Relaxed point defects in PaCo3B2 (P6/mmm)

Each is one defect in a periodic cell, named by the atoms that it adds and removes. Nearby atoms may have rearranged, and its site needn't be the most stable one. Unless it was free, the lattice is the bulk crystal's, which may come from another functional.

One interstitial C atom (B6CCo9Pa3, net moment 0.9 μB), relaxed in r2SCAN with the lattice free:
19
Lattice="2.4869 -4.3074 -3.1358 -5.0002 -0.0207 -3.1287 0.0047 -0.0081 -9.3932" pbc="T T T"
B -0.042 -2.96 -12.5
B -2.383 -1.527 -12.427
Co -1.23 -2.216 -10.833
Co 1.267 -2.213 -10.578
B -2.459 -1.395 -9.437
B -0.02 -3.029 -9.298
Pa 0.017 -0.047 -9.325
Co -1.249 -2.208 -7.902
Co 1.261 -2.202 -7.803
Co -2.483 -0.058 -7.8
B -0.096 -2.897 -6.308
B -2.436 -1.465 -6.235
Pa 0.017 -0.048 -6.235
Co 1.255 -2.191 -5.028
Co -1.242 -2.208 -4.671
Co -2.486 -0.065 -4.568
C 1.259 -2.198 -3.107
Pa 0.018 -0.049 -3.145
Co -2.484 -0.044 -1.638
